Relaxed structures from a DFT study of Ga on In's site next to a vacancy of O in In2O3 (Ia-3); on the In site with 6 O at 2.13 to 2.23 Å

They can include metastable forms, forms that only their symmetry keeps from distorting, and reference structures, such as a clean host or a free molecule. Many lattices were held, and may come from another functional. Learned potentials proposed many of the starting structures, and made any amorphous part.

A supercell with the defect (1 Ga, 63 In and 95 O atoms, charge +2), relaxed in r2SCAN:
159
Lattice="0 -10.157 -10.157 0 -10.157 10.157 -10.157 0 10.157" pbc="T T T"
In -2.177 -10.156 -7.632
In -0.005 -7.616 -7.264
O -0.956 -11.586 -6.416
O -1.46 -8.832 -6.019
In -2.511 -12.388 -5.091
O -1.41 -13.924 -4.102
O -3.817 -8.79 -4.109
O -4.129 -11.542 -3.789
O -1.362 -11.137 -3.659
O -0.982 -6.507 -3.739
In -2.188 -15.25 -2.531
In -2.893 -10.159 -2.546
In -2.174 -5.058 -2.535
In -5.075 -12.687 -2.234
O -6.394 -10.996 -1.581
O -3.739 -14.253 -1.444
O -1.357 -9.184 -1.434
O -4.116 -8.709 -1.367
O -0.968 -13.813 -1.341
O -0.966 -3.648 -1.338
O -1.411 -16.578 -0.976
O -3.687 -11.488 -0.996
O -1.421 -6.418 -0.973
In -5.076 -15.22 -0.013
In -0.007 -15.231 0.011
In -2.548 -13.029 -0.015
In -7.627 -12.358 0.009
In -0.007 -10.159 -0.006
In -5.087 -10.135 -0.016
In -2.529 -7.953 0.009
In 0.001 -5.08 0.002
In -2.54 -2.885 -0.001
O -3.662 -16.567 0.971
O -1.438 -11.495 0.955
O -6.512 -8.813 0.956
O -3.657 -6.42 0.968
O -1.427 -1.346 0.973
O -0.985 -18.878 1.345
O -4.117 -13.798 1.324
O -6.058 -11.573 1.292
O -0.971 -8.736 1.345
O -4.099 -3.658 1.34
O -1.348 -14.259 1.42
O -8.822 -11.124 1.421
O -3.74 -9.189 1.405
O -6.421 -6.046 1.43
O -1.339 -4.115 1.425
In -0.008 -12.701 2.19
In -5.077 -7.619 2.199
In 0 -2.552 2.203
In -2.883 -15.228 2.524
In -7.285 -10.153 2.537
In -2.199 -10.161 2.532
In -2.866 -5.093 2.542
In -5.078 -12.691 2.863
In -0.007 -7.614 2.873
In -5.085 -2.574 2.864
O -3.739 -11.125 3.647
O -3.709 -1.011 3.59
O -4.123 -16.685 3.736
O -1.351 -16.207 3.651
O -6.422 -14.279 3.651
O -9.188 -13.845 3.737
O -0.957 -11.574 3.73
O -8.832 -9.187 3.656
O -6.054 -8.742 3.729
O -4.09 -6.516 3.739
O -1.315 -6.058 3.667
O -6.416 -4.107 3.656
O -3.66 -13.904 4.093
O -6.503 -11.516 4.09
O -1.394 -8.826 4.127
O -8.735 -6.418 4.118
O -3.648 -3.749 4.109
In -5.099 -15.263 5.037
In -2.539 -17.424 5.064
In -10.14 -15.259 5.089
In 0 -15.235 5.075
In -7.619 -13.052 5.074
In -2.538 -12.352 5.062
In -10.152 -10.165 5.088
In -5.082 -10.165 5.078
In -7.617 -7.962 5.083
In -2.534 -7.298 5.086
In -5.065 -5.095 5.08
In -7.608 -2.895 5.082
O -6.531 -16.85 6.038
O -1.423 -13.885 6.039
O -8.731 -11.518 6.054
O -3.657 -8.833 6.055
O -6.493 -6.424 6.051
O -6.049 -13.908 6.417
O -4.106 -11.607 6.416
O -9.188 -8.743 6.427
O -0.917 -6.568 6.411
O -6.039 -3.661 6.409
O -3.715 -16.152 6.463
O -8.807 -14.291 6.502
O -1.303 -11.092 6.488
O -6.419 -9.196 6.501
O -3.711 -6.066 6.504
O -8.815 -4.099 6.505
In -4.965 -17.618 7.33
In -10.151 -12.705 7.283
In -0.016 -12.708 7.266
In -5.075 -7.626 7.283
In -7.289 -15.262 7.619
In -7.954 -10.16 7.625
In -2.877 -10.163 7.618
In -7.275 -5.079 7.616
In -10.108 -17.765 7.954
In -5.08 -12.712 7.957
In -10.151 -7.617 7.961
O -3.738 -14.28 8.73
O -6.41 -11.122 8.748
O -1.314 -9.179 8.704
O -8.812 -6.044 8.739
O -6.05 -16.634 8.819
O -8.805 -16.211 8.755
O -9.187 -11.578 8.819
O -4.108 -8.737 8.837
O -6.047 -6.493 8.821
O -9.206 -1.452 8.839
O -8.756 -18.977 9.188
O -6.507 -13.889 9.181
O -3.651 -11.499 9.19
O -8.726 -8.815 9.202
O -6.499 -3.682 9.164
In -7.627 -17.425 10.181
In -5.084 -15.214 10.177
In -7.621 -12.35 10.163
In -5.075 -10.163 10.183
In -0.028 -10.156 10.177
In -2.547 -7.943 10.154
In -7.616 -7.276 10.167
O -8.732 -13.893 11.13
O -8.733 -3.739 11.127
O -6.51 -8.808 11.22
O -9.196 -16.661 11.507
O -6.065 -11.574 11.525
O -9.185 -6.498 11.515
O -8.832 -11.117 11.599
O -3.76 -9.172 11.624
O -6.417 -6.039 11.575
In -5.103 -7.604 12.375
In -7.965 -15.234 12.702
In -7.313 -10.159 12.729
In -7.957 -5.077 12.685
O -9.183 -13.801 13.901
O -8.788 -9.11 13.851
O -6.177 -8.673 14.119
O -6.489 -11.472 14.293
O -8.659 -6.452 14.299
In -4.979 -10.178 15.089
Ga -7.684 -7.848 15.096
In -10.111 -10.156 15.204
O -8.719 -11.481 16.209
O -8.764 -8.659 16.522
In -8.073 -10.205 17.83
